Relaxed crystal structures

AlSb2Se2Br4 (P-1), relaxed in r2SCAN+rVV10:
{"group": "P-1", "cell": {"a": 9.438, "b": 13.197, "c": 18.421, "alpha": 79.6, "beta": 89.14, "gamma": 89.59}, "sites": [["Al", "2i", -0.0042, 0.2256, 0.184], ["Al", "2i", 0.0156, 0.7556, 0.1514], ["Al", "2i", 0.471, 0.4619, 0.6725], ["Al", "2i", 0.4839, -0.0244, 0.6656], ["Sb", "2i", 0.0447, 0.2294, 0.6034], ["Sb", "2i", 0.1058, 0.7399, 0.5857], ["Sb", "2i", 0.1798, 0.9618, 0.535], ["Sb", "2i", 0.1861, 0.4989, 0.4698], ["Sb", "2i", 0.3036, 0.2427, -0.0153], ["Sb", "2i", 0.3225, 0.7524, 0.9564], ["Sb", "2i", 0.3407, 0.0202, 0.0557], ["Sb", "2i", 0.4319, 0.4873, 0.0965], ["Se", "2i", 0.0559, 0.4737, 0.6], ["Se", "2i", 0.0552, 0.97, 0.4055], ["Se", "2i", 0.1498, 0.2543, 0.4696], ["Se", "2i", 0.2047, 0.7126, 0.4521], ["Se", "2i", 0.3159, 0.5113, 0.9643], ["Se", "2i", 0.382, 0.9644, 0.9246], ["Se", "2i", 0.4309, 0.2702, 0.1104], ["Se", "2i", 0.45, 0.7296, 0.0842], ["Br", "2i", 0.0531, 0.3469, 0.0807], ["Br", "2i", 0.0574, 0.8661, 0.0386], ["Br", "2i", 0.0208, 0.0644, 0.156], ["Br", "2i", 0.0567, 0.593, 0.1287], ["Br", "2i", 0.1308, 0.2499, 0.2826], ["Br", "2i", 0.1563, 0.7936, 0.2433], ["Br", "2i", 0.2197, 0.2137, 0.8221], ["Br", "2i", 0.24, 0.749, 0.7884], ["Br", "2i", 0.2557, 0.0218, 0.6972], ["Br", "2i", 0.2932, 0.5258, 0.2971], ["Br", "2i", 0.3347, 0.4925, 0.7711], ["Br", "2i", 0.3671, 1.0163, 0.2393], ["Br", "2i", 0.4142, 0.3086, 0.6389], ["Br", "2i", 0.4408, 0.5879, 0.5681], ["Br", "2i", 0.4557, 0.906, 0.4383], ["Br", "2i", 0.4854, 0.8141, 0.6364]]}

AlSb2Se2Cl4 (P-1), relaxed in r2SCAN+rVV10:
{"group": "P-1", "cell": {"a": 9.121, "b": 12.932, "c": 17.59, "alpha": 79.98, "beta": 89.03, "gamma": 88.88}, "sites": [["Al", "2i", -0.0001, 0.2343, 0.1881], ["Al", "2i", 0.0235, 0.7612, 0.1475], ["Al", "2i", 0.4655, 0.4608, 0.6723], ["Al", "2i", 0.485, -0.0233, 0.6668], ["Sb", "2i", 0.0403, 0.2277, 0.6125], ["Sb", "2i", 0.1133, 0.7405, 0.5849], ["Sb", "2i", 0.1872, 0.9641, 0.5324], ["Sb", "2i", 0.1931, 0.4922, 0.4708], ["Sb", "2i", 0.2955, 0.2405, -0.0062], ["Sb", "2i", 0.3154, 0.7553, 0.952], ["Sb", "2i", 0.3397, 0.0147, 0.0627], ["Sb", "2i", 0.431, 0.4941, 0.1006], ["Se", "2i", 0.0533, 0.4764, 0.6051], ["Se", "2i", 0.0552, 0.9749, 0.398], ["Se", "2i", 0.1518, 0.2501, 0.473], ["Se", "2i", 0.2167, 0.7115, 0.4468], ["Se", "2i", 0.3089, 0.5108, 0.9637], ["Se", "2i", 0.3728, 0.9707, 0.9203], ["Se", "2i", 0.4338, 0.2701, 0.1209], ["Se", "2i", 0.4547, 0.7346, 0.0836], ["Cl", "2i", 0.0508, 0.3541, 0.091], ["Cl", "2i", 0.0496, 0.8727, 0.0408], ["Cl", "2i", 0.0264, 0.0836, 0.1555], ["Cl", "2i", 0.0796, 0.611, 0.1193], ["Cl", "2i", 0.1336, 0.2537, 0.2831], ["Cl", "2i", 0.1617, 0.8007, 0.2347], ["Cl", "2i", 0.2023, 0.2274, 0.8192], ["Cl", "2i", 0.2274, 0.7464, 0.7818], ["Cl", "2i", 0.2678, 0.0195, 0.7025], ["Cl", "2i", 0.3068, 0.5413, 0.2965], ["Cl", "2i", 0.3353, 0.491, 0.7687], ["Cl", "2i", 0.362, 1.019, 0.2439], ["Cl", "2i", 0.4032, 0.3204, 0.634], ["Cl", "2i", 0.4422, 0.5874, 0.5755], ["Cl", "2i", 0.4599, 0.9089, 0.4331], ["Cl", "2i", 0.4832, 0.8247, 0.6349]]}

AlSb2Te2Br4 (P-1), relaxed in r2SCAN+rVV10:
{"group": "P-1", "cell": {"a": 9.764, "b": 13.607, "c": 18.532, "alpha": 78.11, "beta": 88.83, "gamma": 88.63}, "sites": [["Al", "2i", 0.0017, 0.2305, 0.1853], ["Al", "2i", 0.0161, 0.7503, 0.1459], ["Al", "2i", 0.472, 0.4705, 0.6692], ["Al", "2i", 0.4818, -0.0122, 0.6635], ["Sb", "2i", 0.0462, 0.2253, 0.616], ["Sb", "2i", 0.1146, 0.7412, 0.5826], ["Sb", "2i", 0.1826, 0.9562, 0.5356], ["Sb", "2i", 0.1904, 0.4899, 0.468], ["Sb", "2i", 0.302, 0.2377, -0.0061], ["Sb", "2i", 0.3163, 0.7574, 0.9483], ["Sb", "2i", 0.3343, 0.0196, 0.0578], ["Sb", "2i", 0.4302, 0.4928, 0.1028], ["Te", "2i", 0.0586, 0.471, 0.6098], ["Te", "2i", 0.0593, 0.9825, 0.3941], ["Te", "2i", 0.1569, 0.2476, 0.471], ["Te", "2i", 0.2161, 0.7153, 0.4417], ["Te", "2i", 0.3062, 0.5129, 0.9623], ["Te", "2i", 0.3791, 0.9798, 0.9134], ["Te", "2i", 0.4303, 0.2617, 0.1272], ["Te", "2i", 0.447, 0.7346, 0.087], ["Br", "2i", 0.0421, 0.3472, 0.0777], ["Br", "2i", 0.0461, 0.8664, 0.0357], ["Br", "2i", 0.032, 0.071, 0.1639], ["Br", "2i", 0.0702, 0.5927, 0.1257], ["Br", "2i", 0.1415, 0.2651, 0.2751], ["Br", "2i", 0.1551, 0.7908, 0.2339], ["Br", "2i", 0.2095, 0.2354, 0.8178], ["Br", "2i", 0.2242, 0.7512, 0.7795], ["Br", "2i", 0.2639, 0.0264, 0.7036], ["Br", "2i", 0.3015, 0.5308, 0.2952], ["Br", "2i", 0.3357, 0.5022, 0.7649], ["Br", "2i", 0.3636, 0.9903, 0.2501], ["Br", "2i", 0.4123, 0.3235, 0.6363], ["Br", "2i", 0.4539, 0.6003, 0.5667], ["Br", "2i", 0.4779, 0.8999, 0.4462], ["Br", "2i", 0.4947, 0.8257, 0.6456]]}

GaSb2Te2Cl4 (P-1), relaxed in r2SCAN+rVV10:
{"group": "P-1", "cell": {"a": 9.475, "b": 13.465, "c": 17.924, "alpha": 74.81, "beta": 87.78, "gamma": 88.66}, "sites": [["Ga", "2i", 0.0028, 0.2507, 0.1865], ["Ga", "2i", 0.0163, 0.7516, 0.1427], ["Ga", "2i", 0.4674, 0.4778, 0.6701], ["Ga", "2i", 0.4819, 1, 0.6618], ["Sb", "2i", 0.042, 0.2159, 0.6224], ["Sb", "2i", 0.1223, 0.7332, 0.5833], ["Sb", "2i", 0.1885, 0.9542, 0.5354], ["Sb", "2i", 0.1978, 0.489, 0.4681], ["Sb", "2i", 0.2933, 0.2338, 0.0002], ["Sb", "2i", 0.3126, 0.7612, 0.9454], ["Sb", "2i", 0.3295, 0.0103, 0.0633], ["Sb", "2i", 0.4226, 0.4846, 0.1079], ["Te", "2i", 0.0534, 0.4627, 0.615], ["Te", "2i", 0.0623, 0.9945, 0.3881], ["Te", "2i", 0.1579, 0.249, 0.4699], ["Te", "2i", 0.2281, 0.721, 0.4351], ["Te", "2i", 0.3042, 0.5148, 0.9602], ["Te", "2i", 0.3756, 0.9892, 0.9102], ["Te", "2i", 0.4271, 0.2483, 0.137], ["Te", "2i", 0.4491, 0.7284, 0.0881], ["Cl", "2i", 0.0357, 0.3658, 0.0766], ["Cl", "2i", 0.0404, 0.8687, 0.0311], ["Cl", "2i", 0.0553, 0.0999, 0.1684], ["Cl", "2i", 0.0781, 0.603, 0.1248], ["Cl", "2i", 0.1355, 0.291, 0.2706], ["Cl", "2i", 0.1519, 0.7939, 0.2248], ["Cl", "2i", 0.2031, 0.2441, 0.8175], ["Cl", "2i", 0.2186, 0.7491, 0.7747], ["Cl", "2i", 0.2668, 0.0208, 0.7063], ["Cl", "2i", 0.3128, 0.5416, 0.2935], ["Cl", "2i", 0.334, 0.502, 0.7653], ["Cl", "2i", 0.3695, 0.9623, 0.2605], ["Cl", "2i", 0.4043, 0.3452, 0.6314], ["Cl", "2i", 0.4604, 0.6158, 0.5729], ["Cl", "2i", 0.4876, 0.1562, 0.3485], ["Cl", "2i", 0.4938, 0.8921, 0.4525]]}
